Relaxed structures: Pm-3m RuAl(100) on I4/m Hf5Te4(110)

16 cells of RuAl(100) on 5 of Hf5Te4(110), with [031] along [1-13]; the film is strained by +0.1% and +0.1% in the plane and +0.1% along its normal. The learned potential PET-MAD placed the film on the substrate, for up to three pairs of terminations. DFT then relaxed up to 6 Å on each side of the interface, with the rest of the substrate held and the rest of the film rigid, and the same atoms of each slab alone.

The interface (64 Al, 50 Hf, 64 Ru and 40 Te atoms), relaxed in r2SCAN+rVV10:
218
Lattice="5.6602 7.5406 0 -13.2071 7.5406 0 0 0 38.4" pbc="T T F"
Te -9.435 5.839 6.838
Te -5.662 5.839 6.838
Te -1.888 5.839 6.838
Te 1.885 5.839 6.838
Te -7.548 13.38 6.838
Hf -11.324 7.97 7.256
Hf -7.551 7.97 7.256
Hf -3.777 7.97 7.256
Hf -0.004 7.97 7.256
Hf 3.77 7.97 7.256
Te -3.774 2.562 7.557
Te -0.001 2.562 7.557
Te -9.434 10.103 7.557
Te -5.661 10.103 7.557
Te -1.887 10.103 7.557
Hf -7.547 5.094 8.94
Hf -3.773 5.094 8.94
Hf 0 5.094 8.94
Hf 3.773 5.094 8.94
Hf -5.66 12.634 8.94
Hf -9.438 7.534 9.449
Hf -5.664 7.534 9.449
Hf -1.891 7.534 9.449
Hf 1.883 7.534 9.449
Hf 5.656 7.534 9.449
Hf -1.887 2.426 9.808
Hf -11.32 9.966 9.808
Hf -7.547 9.966 9.808
Hf -3.773 9.966 9.808
Hf 0 9.966 9.808
Te -5.66 5.004 11.16
Te -1.887 5.004 11.16
Te 1.887 5.004 11.16
Te -7.547 12.544 11.16
Te -3.773 12.544 11.16
Hf -11.32 7.104 11.827
Hf -7.547 7.104 11.827
Hf -3.773 7.104 11.827
Hf 0 7.104 11.827
Hf 3.773 7.104 11.827
Te 0 1.761 11.936
Te -9.434 9.302 11.936
Te -5.66 9.302 11.936
Te -1.887 9.302 11.936
Te 1.887 9.302 11.936
Te -7.547 5.779 14.403
Te -3.773 5.779 14.403
Te 0 5.779 14.403
Te 3.773 5.779 14.403
Te -5.66 13.32 14.403
Hf 0 0.436 14.512
Hf -9.434 7.977 14.512
Hf -5.66 7.977 14.512
Hf -1.887 7.977 14.512
Hf 1.887 7.977 14.512
Te -1.82 2.567 15.027
Te -7.528 10.113 15.089
Te -3.84 10.083 15.12
Te -0.053 10.082 15.147
Te -11.276 10.094 15.2
Hf -5.622 5.103 16.531
Hf -1.888 5.114 16.497
Hf -3.858 12.642 16.52
Hf 1.88 5.138 16.585
Hf -7.485 12.712 16.61
Hf -0.006 7.533 16.923
Hf 3.778 7.548 16.927
Hf -11.227 7.566 16.942
Hf -7.467 7.533 16.958
Hf -3.892 7.532 16.96
Hf -3.672 2.467 17.151
Hf -0.023 2.479 17.304
Hf -2.053 9.878 17.314
Hf -9.246 10.042 17.355
Hf -5.769 10.115 17.373
Te -7.615 4.82 18.62
Te -3.65 4.966 18.708
Te -0.104 5.012 18.75
Te 3.675 5.124 18.892
Te -5.528 12.708 18.892
Te 0.065 9.639 19.134
Te -1.974 1.841 19.341
Te -11.186 9.281 19.291
Te -4.077 9.16 19.475
Hf -7.545 14.749 19.523
Hf -1.728 7.409 19.635
Hf -8.94 7.149 19.721
Hf -5.712 6.578 19.758
Hf 1.543 7.144 19.799
Te -7.556 9.951 19.77
Ru -4.577 4.333 21.236
Ru -5.528 10.821 21.193
Ru -7.538 5.228 21.264
Ru -2.518 9.93 21.32
Ru -1.639 3.439 21.433
Ru 2.157 5.089 21.397
Ru -0.655 5.933 21.355
Ru -10.535 6.144 21.362
Ru -3.716 7.176 21.353
Ru -6.661 8.153 21.405
Ru -9.433 9.091 21.367
Ru -8.427 11.969 21.374
Ru 0.938 2.344 21.521
Ru 3.2 8.024 21.492
Ru 0.178 8.863 21.495
Ru -7.447 14.618 21.877
Al -3.606 2.442 22.809
Al -2.764 5.235 22.816
Al -5.603 6.109 22.78
Al -8.475 7.073 22.789
Al -1.761 8.004 22.826
Al -4.562 9.043 22.814
Al -0.76 10.924 22.829
Al -3.686 11.791 22.786
Al 1.145 7.03 22.87
Al -7.461 10.018 22.909
Al -6.477 12.55 22.945
Al 0.197 4.24 23.004
Al 3.767 6.085 23.043
Al -11.112 8.12 22.988
Al -10.269 10.852 22.986
Al -0.861 1.604 23.082
Ru -4.605 4.291 24.329
Ru -7.458 5.221 24.296
Ru -10.264 6.134 24.339
Ru -0.838 6.171 24.323
Ru -3.678 7.101 24.306
Ru -6.482 8.017 24.295
Ru 0.146 8.979 24.325
Ru -2.679 9.929 24.301
Ru -1.818 3.404 24.403
Ru 1.981 5.198 24.441
Ru 2.922 8.062 24.392
Ru -9.268 8.977 24.378
Ru -5.507 10.819 24.352
Ru -8.371 11.809 24.418
Ru -7.423 14.634 24.387
Ru 1.066 2.377 24.465
Al -5.558 6.155 25.829
Al -8.358 7.081 25.841
Al -1.772 8.054 25.822
Al -4.582 8.966 25.832
Al -0.828 10.875 25.825
Al -3.64 11.802 25.835
Al -0.854 1.46 25.878
Al -3.678 2.406 25.856
Al 0.087 4.293 25.879
Al -2.731 5.257 25.854
Al 3.881 6.167 25.881
Al 1.031 7.114 25.86
Al -11.165 8.02 25.87
Al -7.399 9.908 25.857
Al -10.241 10.857 25.885
Al -6.458 12.733 25.861
Ru 1.061 2.389 27.337
Ru -1.769 3.332 27.337
Ru -4.599 4.274 27.337
Ru -7.429 5.217 27.337
Ru 2.005 5.217 27.337
Ru -10.259 6.159 27.337
Ru -0.825 6.159 27.337
Ru -3.655 7.102 27.337
Ru -6.486 8.044 27.337
Ru 2.948 8.044 27.337
Ru -9.316 8.987 27.337
Ru 0.118 8.987 27.337
Ru -2.712 9.93 27.337
Ru -5.542 10.872 27.337
Ru -8.372 11.815 27.337
Ru -7.429 14.643 27.337
Al -0.825 1.446 28.784
Al -3.655 2.389 28.784
Al 0.119 4.274 28.784
Al -2.711 5.217 28.784
Al -5.541 6.159 28.784
Al 3.892 6.159 28.784
Al -8.372 7.102 28.784
Al 1.062 7.102 28.784
Al -11.202 8.044 28.784
Al -1.768 8.044 28.784
Al -4.598 8.987 28.784
Al -7.428 9.93 28.784
Al -10.258 10.872 28.784
Al -0.825 10.872 28.784
Al -3.655 11.815 28.784
Al -6.485 12.757 28.784
Ru 1.062 2.388 30.342
Ru -1.769 3.331 30.342
Ru -4.599 4.274 30.342
Ru -7.429 5.216 30.342
Ru 2.005 5.216 30.342
Ru -10.259 6.159 30.342
Ru -0.825 6.159 30.342
Ru -3.655 7.101 30.342
Ru -6.485 8.044 30.342
Ru 2.948 8.044 30.342
Ru -9.316 8.986 30.342
Ru 0.118 8.986 30.342
Ru -2.712 9.929 30.342
Ru -5.542 10.872 30.342
Ru -8.372 11.814 30.342
Ru -7.429 14.642 30.342
Al -0.825 1.449 31.604
Al -3.655 2.392 31.604
Al 0.119 4.277 31.604
Al -2.711 5.219 31.604
Al -5.541 6.162 31.604
Al 3.892 6.162 31.604
Al -8.371 7.104 31.604
Al 1.062 7.104 31.604
Al -11.202 8.047 31.604
Al -1.768 8.047 31.604
Al -4.598 8.99 31.604
Al -7.428 9.932 31.604
Al -10.258 10.875 31.604
Al -0.825 10.875 31.604
Al -3.655 11.817 31.604
Al -6.485 12.76 31.604

The strained slab of Pm-3m RuAl(100) alone (64 Al and 64 Ru atoms), relaxed in r2SCAN+rVV10:
128
Lattice="5.6602 7.5406 0 -13.2071 7.5406 0 0 0 24" pbc="T T F"
Ru 0.902 2.697 6.935
Ru -1.624 3.034 6.937
Ru -4.763 4.581 6.934
Ru -7.285 4.913 6.934
Ru 2.151 4.913 6.935
Ru -10.419 6.465 6.936
Ru -0.989 6.464 6.934
Ru -3.515 6.793 6.933
Ru 2.784 8.34 6.937
Ru -6.649 8.353 6.934
Ru -9.172 8.683 6.934
Ru 0.259 8.679 6.935
Ru -2.877 10.236 6.934
Ru -5.399 10.57 6.934
Ru -8.533 12.122 6.934
Ru -7.285 14.336 6.934
Al -0.773 1.317 8.419
Al -3.727 2.518 8.42
Al 0.044 4.405 8.422
Al -2.658 5.085 8.422
Al -5.615 6.29 8.423
Al 3.819 6.291 8.423
Al -8.318 6.973 8.423
Al 1.115 6.971 8.423
Al -11.275 8.175 8.423
Al -1.843 8.175 8.422
Al -4.545 8.857 8.422
Al -7.501 10.061 8.424
Al -10.205 10.743 8.424
Al -0.773 10.743 8.423
Al -3.727 11.946 8.424
Al -6.431 12.629 8.425
Ru 1.023 2.432 9.844
Ru -1.751 3.288 9.845
Ru -4.636 4.316 9.844
Ru -7.411 5.175 9.845
Ru 2.022 5.173 9.845
Ru -10.296 6.203 9.845
Ru -0.862 6.203 9.844
Ru -3.637 7.059 9.844
Ru -6.522 8.088 9.845
Ru 2.911 8.088 9.846
Ru -9.297 8.945 9.845
Ru 0.137 8.945 9.843
Ru -2.75 9.973 9.845
Ru -5.524 10.83 9.845
Ru -8.41 11.859 9.845
Ru -7.411 14.601 9.845
Al -0.826 1.423 11.341
Al -3.674 2.414 11.341
Al 0.099 4.299 11.341
Al -2.713 5.192 11.341
Al -5.56 6.184 11.341
Al 3.873 6.184 11.341
Al -8.373 7.078 11.341
Al 1.061 7.078 11.341
Al -11.221 8.07 11.341
Al -1.787 8.069 11.341
Al -4.599 8.963 11.341
Al -7.447 9.955 11.341
Al -10.26 10.848 11.341
Al -0.826 10.848 11.341
Al -3.674 11.84 11.341
Al -6.486 12.734 11.341
Ru 1.052 2.39 12.809
Ru -1.778 3.332 12.809
Ru -4.608 4.275 12.809
Ru -7.439 5.217 12.809
Ru 1.995 5.217 12.809
Ru -10.269 6.16 12.809
Ru -0.835 6.16 12.809
Ru -3.665 7.103 12.809
Ru -6.495 8.045 12.809
Ru 2.939 8.045 12.809
Ru -9.325 8.988 12.809
Ru 0.108 8.988 12.809
Ru -2.722 9.93 12.809
Ru -5.552 10.873 12.809
Ru -8.382 11.815 12.809
Ru -7.438 14.643 12.809
Al -0.834 1.447 14.256
Al -3.665 2.389 14.256
Al 0.109 4.275 14.256
Al -2.721 5.217 14.256
Al -5.551 6.16 14.256
Al 3.882 6.16 14.256
Al -8.381 7.102 14.256
Al 1.052 7.102 14.256
Al -11.211 8.045 14.256
Al -1.778 8.045 14.256
Al -4.608 8.988 14.256
Al -7.438 9.93 14.256
Al -10.268 10.873 14.256
Al -0.834 10.873 14.256
Al -3.665 11.815 14.256
Al -6.495 12.758 14.256
Ru 1.052 2.389 15.814
Ru -1.778 3.332 15.814
Ru -4.608 4.274 15.814
Ru -7.439 5.217 15.814
Ru 1.995 5.217 15.814
Ru -10.269 6.159 15.814
Ru -0.835 6.159 15.814
Ru -3.665 7.102 15.814
Ru -6.495 8.044 15.814
Ru 2.939 8.044 15.814
Ru -9.325 8.987 15.814
Ru 0.108 8.987 15.814
Ru -2.722 9.93 15.814
Ru -5.552 10.872 15.814
Ru -8.382 11.815 15.814
Ru -7.438 14.643 15.814
Al -0.834 1.45 17.076
Al -3.664 2.392 17.076
Al 0.109 4.277 17.076
Al -2.721 5.22 17.076
Al -5.551 6.162 17.076
Al 3.883 6.162 17.076
Al -8.381 7.105 17.076
Al 1.052 7.105 17.076
Al -11.211 8.048 17.076
Al -1.778 8.048 17.076
Al -4.608 8.99 17.076
Al -7.438 9.933 17.076
Al -10.268 10.875 17.076
Al -0.834 10.875 17.076
Al -3.664 11.818 17.076
Al -6.494 12.761 17.076
